Relaxed crystal structures

Li3AlO3 (P-31m), relaxed in r2SCAN:
{"group": "P-31m", "cell": {"a": 5.18, "c": 4.956}, "sites": [["Al", "2c", "1/3", "2/3", 0], ["O", "6k", 0.37, 0, 0.2204], ["Li", "6k", 0.3032, 0, 0.6585]]}

Li6Mg4O7 (R-3m), relaxed in r2SCAN:
{"group": "R-3m", "cell": {"a": 3.062, "c": 53.471}, "sites": [["O", "3a", 0, 0, 0], ["O", "6c", 0, 0, 0.7117], ["O", "6c", 0, 0, 0.0961], ["O", "6c", 0, 0, 0.8078], ["Mg", "6c", 0, 0, 0.3558], ["Mg", "6c", 0, 0, 0.4519], ["Li", "6c", 0, 0, 0.0579], ["Li", "6c", 0, 0, 0.7498], ["Li", "6c", 0, 0, 0.1541]]}
